Relaxed structures: I-42m Ag2BaGeS4(001) on Fm-3m PbS(100)

2 cells of Ag2BaGeS4(001) on 5 of PbS(100), with [1-10] along [01-3]; the film is strained by −2.4% and −2.4% in the plane and +3.8% along its normal. The learned potential PET-MAD placed the film on the substrate, for up to three pairs of terminations. DFT then relaxed up to 6 Å on each side of the interface, with the rest of the substrate held and the rest of the film rigid, and the same atoms of each slab alone.

The interface (24 Ag, 12 Ba, 12 Ge, 40 Pb and 88 S atoms), relaxed in r2SCAN+rVV10:
176
Lattice="4.2033 8.4066 0 -8.4066 4.2033 0 0 0 60.48" pbc="T T F"
Pb -2.097 2.104 6.625
Pb -6.3 6.307 6.625
Pb -2.097 6.307 6.625
Pb 2.106 6.307 6.625
Pb -2.097 10.511 6.625
S -8.4 4.211 6.672
S -4.197 4.211 6.672
S 0.006 4.211 6.672
S -4.197 8.414 6.672
S 0.006 8.414 6.672
S -2.096 2.099 9.402
Pb -4.201 4.201 9.446
Pb 0.003 4.201 9.446
S -6.3 6.302 9.402
S -2.096 6.302 9.402
S 2.107 6.302 9.402
Pb -4.201 8.404 9.446
Pb 0.003 8.404 9.446
S -2.096 10.505 9.402
Pb -4.201 12.607 9.446
S 0 0 12.555
Pb -2.102 2.102 12.555
S -4.203 4.203 12.555
S 0 4.203 12.555
Pb -6.305 6.305 12.555
Pb -2.102 6.305 12.555
Pb 2.102 6.305 12.555
S -4.203 8.407 12.555
S 0 8.407 12.555
Pb -2.102 10.508 12.555
Pb 0 0 15.528
S -2.102 2.102 15.528
Pb -4.203 4.203 15.528
Pb 0 4.203 15.528
S -6.305 6.305 15.528
S -2.102 6.305 15.528
S 2.102 6.305 15.528
Pb -4.203 8.407 15.528
Pb 0 8.407 15.528
S -2.102 10.508 15.528
S 0 0 18.5
Pb -2.102 2.102 18.5
S -4.203 4.203 18.5
S 0 4.203 18.5
Pb -6.305 6.305 18.5
Pb -2.102 6.305 18.5
Pb 2.102 6.305 18.5
S -4.203 8.407 18.5
S 0 8.407 18.5
Pb -2.102 10.508 18.5
Pb 0 0 21.472
S -2.102 2.102 21.472
Pb -4.203 4.203 21.472
Pb 0 4.203 21.472
S -6.305 6.305 21.472
S -2.102 6.305 21.472
S 2.102 6.305 21.472
Pb -4.203 8.407 21.472
Pb 0 8.407 21.472
S -2.102 10.508 21.472
Pb -2.086 2.146 24.521
S -4.214 4.224 24.55
Pb 2.088 6.273 24.521
S -4.195 8.397 24.547
Pb -2.101 10.514 24.48
S 0.005 0.021 24.56
S -0.001 4.209 24.631
Pb -6.301 6.337 24.59
Pb -2.106 6.285 24.587
S -0.007 8.396 24.558
S -2.105 10.512 27.221
S -2.127 2.053 27.295
S 2.122 6.362 27.296
Pb 0.04 8.487 27.314
Pb -4.229 12.544 27.319
Pb -4.243 4.148 27.418
Pb -4.165 8.477 27.416
S -6.27 6.343 27.491
S -2.15 6.273 27.489
Pb 0.002 4.216 27.585
Ag -1.152 7.186 29.945
Ag -7.297 5.449 29.978
S -0.862 2.622 30.37
S -5.517 3.835 30.374
S 0.827 5.819 30.368
S -2.927 8.802 30.379
Ge -2.115 10.52 31.528
Ge -0.014 4.22 31.637
Ba 2.092 8.416 31.773
Ba -4.211 6.314 31.856
S -0.508 9.759 32.864
S -3.713 11.284 32.874
S 1.586 3.424 32.958
S -1.603 5.01 32.974
Ag -7.371 5.236 33.605
Ag -1.055 7.407 33.619
Ag -3.168 3.157 33.812
Ag -5.262 9.476 33.806
S -1.297 1.613 34.569
S -5.034 4.706 34.59
S 1.276 6.819 34.572
S -3.395 7.931 34.588
Ba -0.009 4.215 35.853
Ge -4.211 6.317 35.851
Ge 2.094 8.419 35.851
Ba -2.111 10.521 35.853
S -2.601 5.516 37.125
S -5.818 7.122 37.127
S 3.704 7.618 37.125
S 0.487 9.224 37.127
Ag -3.164 3.169 37.928
Ag -7.364 5.27 37.929
Ag -1.059 7.372 37.929
Ag -5.265 9.474 37.928
S -0.815 2.606 38.732
S -5.513 3.724 38.728
S 0.792 5.825 38.728
S -2.917 8.911 38.732
Ge -0.008 4.216 40.003
Ba -4.213 6.317 40.005
Ba 2.092 8.419 40.005
Ge -2.109 10.521 40.003
S 1.602 3.415 41.277
S -1.615 5.02 41.279
S -0.499 9.719 41.277
S -3.716 11.325 41.279
Ag -3.161 3.169 42.081
Ag -7.367 5.27 42.081
Ag -1.062 7.372 42.081
Ag -5.263 9.474 42.081
S -1.31 1.622 42.88
S -5.018 4.708 42.885
S 1.286 6.81 42.885
S -3.412 7.927 42.88
Ba -0.009 4.215 44.157
Ge -4.211 6.317 44.156
Ge 2.094 8.419 44.156
Ba -2.111 10.521 44.157
S -2.601 5.516 45.429
S -5.818 7.122 45.431
S 3.704 7.618 45.429
S 0.487 9.224 45.431
Ag -3.164 3.169 46.233
Ag -7.364 5.27 46.233
Ag -1.059 7.372 46.233
Ag -5.265 9.474 46.233
S -0.815 2.606 47.037
S -5.513 3.724 47.033
S 0.792 5.825 47.033
S -2.917 8.911 47.037
Ge -0.008 4.216 48.308
Ba -4.213 6.317 48.309
Ba 2.092 8.419 48.309
Ge -2.109 10.521 48.308
S 1.621 3.423 49.558
S -1.63 5.017 49.56
S -0.481 9.728 49.558
S -3.731 11.322 49.56
Ag -7.358 5.271 50.396
Ag -1.053 7.372 50.396
Ag -3.157 3.172 50.52
Ag -5.259 9.477 50.52
S -1.29 1.579 51.241
S -3.391 7.885 51.241
S -5.029 4.752 51.265
S 1.276 6.854 51.265
Ba -0.003 4.212 52.296
Ba -2.104 10.517 52.296
Ge -4.202 6.325 52.618
Ge 2.103 8.427 52.618
Ag -3.148 3.178 53.765
S -2.552 5.469 53.816
S -5.843 7.193 53.821
S 3.753 7.571 53.816
S 0.462 9.295 53.821
Ag -5.249 9.483 53.765

The strained slab of I-42m Ag2BaGeS4(001) alone (24 Ag, 12 Ba, 12 Ge and 48 S atoms), relaxed in r2SCAN+rVV10:
96
Lattice="4.2033 8.4066 0 -8.4066 4.2033 0 0 0 38.4" pbc="T T F"
S -0.825 2.547 7.462
S -5.518 3.8 7.458
Ag -7.372 5.278 7.527
S 0.786 5.902 7.457
Ag -1.068 7.38 7.527
S -2.927 8.852 7.461
Ge -0.013 4.223 8.652
Ge -2.115 10.528 8.652
Ba -4.209 6.317 8.969
Ba 2.096 8.419 8.968
S 1.584 3.458 10.018
S -1.594 4.987 10.037
S -0.517 9.763 10.018
S -3.696 11.292 10.037
Ag -7.363 5.277 10.72
Ag -1.057 7.379 10.721
Ag -3.162 3.169 10.896
Ag -5.263 9.474 10.895
S -1.288 1.627 11.707
S -5.031 4.714 11.71
S 1.274 6.815 11.71
S -3.39 7.932 11.707
Ba -0.004 4.22 12.973
Ge -4.206 6.322 12.971
Ge 2.099 8.423 12.971
Ba -2.106 10.525 12.973
S -2.596 5.521 14.245
S -5.813 7.127 14.247
S 3.709 7.622 14.245
S 0.492 9.228 14.247
Ag -3.158 3.173 15.048
Ag -7.359 5.275 15.049
Ag -1.054 7.376 15.049
Ag -5.26 9.478 15.048
S -5.508 3.728 15.848
S 0.797 5.83 15.848
S -0.81 2.611 15.852
S -2.912 8.916 15.852
Ge -0.003 4.22 17.123
Ba -4.207 6.322 17.125
Ba 2.098 8.423 17.125
Ge -2.104 10.525 17.123
S 1.607 3.419 18.397
S -1.61 5.025 18.399
S -0.494 9.724 18.397
S -3.711 11.33 18.399
Ag -3.156 3.173 19.201
Ag -7.362 5.275 19.201
Ag -1.057 7.376 19.201
Ag -5.257 9.478 19.201
S -1.305 1.627 20
S -5.013 4.713 20.005
S 1.292 6.814 20.005
S -3.406 7.931 20
Ba -0.004 4.22 21.277
Ge -4.206 6.322 21.276
Ge 2.099 8.423 21.276
Ba -2.106 10.525 21.277
S -2.596 5.521 22.549
S 3.709 7.622 22.549
S -5.813 7.127 22.551
S 0.492 9.228 22.551
Ag -3.158 3.173 23.353
Ag -7.359 5.275 23.353
Ag -1.054 7.376 23.353
Ag -5.26 9.478 23.353
S -0.81 2.611 24.157
S -5.508 3.728 24.153
S 0.797 5.83 24.153
S -2.912 8.916 24.157
Ge -0.003 4.22 25.428
Ba -4.207 6.322 25.429
Ba 2.098 8.423 25.429
Ge -2.104 10.525 25.428
S 1.626 3.428 26.678
S -1.625 5.022 26.68
S -0.475 9.733 26.678
S -3.726 11.327 26.68
Ag -7.352 5.275 27.516
Ag -1.047 7.377 27.516
Ag -3.152 3.176 27.64
Ag -5.254 9.482 27.64
S -1.284 1.584 28.361
S -5.024 4.756 28.385
S 1.281 6.858 28.385
S -3.386 7.889 28.361
Ba 0.003 4.216 29.416
Ba -2.099 10.521 29.416
Ge -4.197 6.33 29.737
Ge 2.108 8.432 29.737
Ag -3.142 3.183 30.885
S -2.547 5.473 30.936
S -5.838 7.198 30.941
S 3.758 7.575 30.936
S 0.467 9.3 30.941
Ag -5.244 9.488 30.885
